Relaxed structures from a DFT study of these cases:
- rutile TiO2 with 6 Sn for Ti in 8 formula units; one quasi-random cell, stress-free
- anatase TiO2 with 6 Sn for Ti in 8 formula units; one quasi-random cell, stress-free
- α-PbO2-type TiO2 with 6 Sn for Ti in 8 formula units; one quasi-random cell, stress-free
- brookite TiO2 with 6 Sn for Ti in 8 formula units; one quasi-random cell, stress-free
- rutile SnO2; stress-free

They can include metastable forms, forms that only their symmetry keeps from distorting, and reference structures, such as a clean host or a free molecule. Many lattices were held, and may come from another functional. Learned potentials proposed many of the starting structures, and made any amorphous part.

A crystal, started in the rutile structure (Sn3TiO8), relaxed in PBEsol with the lattice free:
{"group": "Cm", "cell": {"a": 14.262, "b": 6.68, "c": 6.695, "beta": 117.94}, "sites": [["O", "2a", 0.2442, 0, 0.5557], ["O", "2a", 0.2444, 0, 0.9471], ["O", "2a", 0.252, 0.5, 0.4559], ["O", "2a", 0.2531, 0.5, 0.0654], ["O", "2a", 0.4891, 0.5, 0.6841], ["O", "2a", 0.4891, 0.5, 0.3026], ["O", "2a", 0.4962, 0, 0.8088], ["O", "2a", 0.4964, 0, 0.1971], ["O", "4b", 0.1197, 0.1944, 0.1265], ["O", "4b", 0.1273, 0.3104, 0.633], ["O", "4b", 0.3629, 0.3089, 0.8692], ["O", "4b", 0.3715, 0.2022, 0.3773], ["Sn", "2a", 0.1181, 0, 0.6262], ["Sn", "2a", 0.1243, 0.5, 0.13], ["Sn", "2a", 0.2472, 0, 0.2543], ["Sn", "2a", 0.3693, 0, 0.8766], ["Sn", "2a", 0.4919, 0.5, 0.9933], ["Sn", "2a", 0.4967, 0, 0.5038], ["Ti", "2a", 0.2465, 0.5, 0.737], ["Ti", "2a", 0.368, 0.5, 0.3596]]}

A crystal, started in the rutile structure (Sn3TiO8), relaxed in r2SCAN+rVV10 with the lattice free:
{"group": "Cm", "cell": {"a": 14.228, "b": 6.657, "c": 6.661, "beta": 117.89}, "sites": [["O", "2a", 0.2443, 0, 0.5544], ["O", "2a", 0.2444, 0, 0.9464], ["O", "2a", 0.2518, 0.5, 0.4552], ["O", "2a", 0.2525, 0.5, 0.0622], ["O", "2a", 0.4895, 0.5, 0.3028], ["O", "2a", 0.4896, 0.5, 0.6855], ["O", "2a", 0.4962, 0, 0.8076], ["O", "2a", 0.4963, 0, 0.1966], ["O", "4b", 0.1196, 0.1949, 0.1255], ["O", "4b", 0.1268, 0.3096, 0.6323], ["O", "4b", 0.3636, 0.3081, 0.8693], ["O", "4b", 0.3714, 0.202, 0.3769], ["Sn", "2a", 0.1182, 0, 0.6248], ["Sn", "2a", 0.1242, 0.5, 0.1295], ["Sn", "2a", 0.2469, 0, 0.253], ["Sn", "2a", 0.3694, 0, 0.8755], ["Sn", "2a", 0.4921, 0.5, 0.9953], ["Sn", "2a", 0.4967, 0, 0.5028], ["Ti", "2a", 0.2465, 0.5, 0.7443], ["Ti", "2a", 0.3679, 0.5, 0.366]]}

A crystal, started in the rutile structure (Sn3TiO8), relaxed in LDA with the lattice free:
{"group": "Imm2", "cell": {"a": 6.623, "b": 6.623, "c": 12.516}, "sites": [["O", "4c", 0.1909, 0.5, 0.4922], ["O", "4c", 0.1942, 0.5, 0], ["O", "4c", 0.1957, 0.5, 0.7476], ["O", "4c", 0.1974, 0.5, 0.2564], ["O", "4d", 0, 0.1899, 0.6308], ["O", "4d", 0, 0.1916, 0.8664], ["O", "4d", 0, 0.1947, 0.1231], ["O", "4d", 0, 0.2025, 0.3749], ["Sn", "2a", 0, 0, 0.2506], ["Sn", "2a", 0, 0, 0.5002], ["Sn", "2a", 0, 0, 0.9953], ["Sn", "2b", 0, 0.5, 0.1283], ["Sn", "2b", 0, 0.5, 0.6212], ["Sn", "2b", 0, 0.5, 0.8729], ["Ti", "2a", 0, 0, 0.75], ["Ti", "2b", 0, 0.5, 0.3706]]}

A crystal, started in the columbite structure (Sn3TiO8), relaxed in PBEsol with the lattice free:
{"group": "Pc", "cell": {"a": 7.366, "b": 5.143, "c": 7.431, "beta": 101.1}, "sites": [["O", "2a", 0.0534, 0.1876, 0.1602], ["O", "2a", 0.1617, 0.3319, 0.5598], ["O", "2a", 0.3316, 0.1722, 0.9342], ["O", "2a", 0.4352, 0.325, 0.33], ["O", "2a", 0.5646, 0.1684, 0.6688], ["O", "2a", 0.6789, 0.3414, 0.0582], ["O", "2a", 0.8347, 0.1837, 0.4422], ["O", "2a", 0.9391, 0.3375, 0.8198], ["Sn", "2a", 0.0798, 0.0017, 0.4107], ["Sn", "2a", 0.4144, 0.4978, 0.5829], ["Sn", "2a", 0.5885, 0.0018, 0.9189], ["Ti", "2a", 0.917, 0.4935, 0.5961]]}

A crystal, started in the columbite structure (Sn3TiO8), loosely relaxed in r2SCAN+rVV10 with the lattice free:
{"group": "Pc", "cell": {"a": 7.346, "b": 5.133, "c": 7.403, "beta": 101.1}, "sites": [["O", "2a", 0.054, 0.186, 0.161], ["O", "2a", 0.1627, 0.3317, 0.5596], ["O", "2a", 0.3313, 0.1715, 0.935], ["O", "2a", 0.4362, 0.3262, 0.3297], ["O", "2a", 0.5636, 0.1679, 0.6689], ["O", "2a", 0.6786, 0.3406, 0.0582], ["O", "2a", 0.834, 0.1825, 0.4418], ["O", "2a", 0.9388, 0.3368, 0.8198], ["Sn", "2a", 0.0797, 0.0016, 0.4112], ["Sn", "2a", 0.4148, 0.498, 0.5825], ["Sn", "2a", 0.5879, 0.0015, 0.9188], ["Ti", "2a", 0.9171, 0.4938, 0.5953]]}

A crystal, started in the columbite structure (Sn3TiO8), loosely relaxed in LDA with the lattice free:
{"group": "Pc", "cell": {"a": 7.306, "b": 5.103, "c": 7.36, "beta": 101.0}, "sites": [["O", "2a", 0.0539, 0.1874, 0.1599], ["O", "2a", 0.1614, 0.3311, 0.5604], ["O", "2a", 0.3319, 0.1725, 0.9339], ["O", "2a", 0.4348, 0.3247, 0.3303], ["O", "2a", 0.5649, 0.1684, 0.6687], ["O", "2a", 0.6786, 0.3416, 0.0585], ["O", "2a", 0.8349, 0.1837, 0.4421], ["O", "2a", 0.9386, 0.3385, 0.821], ["Sn", "2a", 0.0801, 0.0011, 0.41], ["Sn", "2a", 0.4139, 0.4976, 0.5833], ["Sn", "2a", 0.5889, 0.0018, 0.9188], ["Ti", "2a", 0.9167, 0.4939, 0.5951]]}

A crystal, started in the brookite structure (Sn3TiO8), relaxed in PBEsol with the lattice free:
{"group": "Pc", "cell": {"a": 5.664, "b": 5.418, "c": 9.56, "beta": 90.11}, "sites": [["O", "2a", 0.1148, 0.2721, 0.2366], ["O", "2a", 0.1458, 0.0757, 0.5071], ["O", "2a", 0.3401, 0.4194, 0.0109], ["O", "2a", 0.3833, 0.224, 0.7293], ["O", "2a", 0.6338, 0.2767, 0.2663], ["O", "2a", 0.6606, 0.0712, 0.9824], ["O", "2a", 0.8399, 0.4066, 0.4846], ["O", "2a", 0.8884, 0.2081, 0.7708], ["Sn", "2a", 0.0982, 0.3946, 0.631], ["Sn", "2a", 0.4016, 0.1085, 0.1298], ["Sn", "2a", 0.6068, 0.3918, 0.8682], ["Ti", "2a", 0.9036, 0.1064, 0.3734]]}

A crystal, started in the brookite structure (Sn3TiO8), loosely relaxed in r2SCAN+rVV10 with the lattice free:
{"group": "Pc", "cell": {"a": 5.646, "b": 5.399, "c": 9.525, "beta": 90.07}, "sites": [["O", "2a", 0.1151, 0.2728, 0.2367], ["O", "2a", 0.1469, 0.0745, 0.507], ["O", "2a", 0.3411, 0.4209, 0.0108], ["O", "2a", 0.3832, 0.2237, 0.7298], ["O", "2a", 0.6324, 0.2775, 0.2657], ["O", "2a", 0.6602, 0.07, 0.9828], ["O", "2a", 0.8405, 0.4099, 0.4852], ["O", "2a", 0.8877, 0.2085, 0.7699], ["Sn", "2a", 0.0986, 0.3943, 0.6309], ["Sn", "2a", 0.4014, 0.1085, 0.1299], ["Sn", "2a", 0.6067, 0.3915, 0.8681], ["Ti", "2a", 0.9033, 0.1067, 0.3736]]}

A crystal, started in the brookite structure (Sn3TiO8), loosely relaxed in LDA with the lattice free:
{"group": "Pc", "cell": {"a": 5.614, "b": 5.374, "c": 9.488, "beta": 90.13}, "sites": [["O", "2a", 0.1153, 0.271, 0.2369], ["O", "2a", 0.1465, 0.0756, 0.5073], ["O", "2a", 0.3398, 0.4194, 0.011], ["O", "2a", 0.3828, 0.2251, 0.7296], ["O", "2a", 0.6346, 0.2758, 0.2659], ["O", "2a", 0.6609, 0.0711, 0.9822], ["O", "2a", 0.8393, 0.4066, 0.4847], ["O", "2a", 0.8879, 0.2088, 0.7706], ["Sn", "2a", 0.0974, 0.3956, 0.6311], ["Sn", "2a", 0.4023, 0.1073, 0.1299], ["Sn", "2a", 0.606, 0.3928, 0.8682], ["Ti", "2a", 0.9042, 0.1054, 0.3731]]}
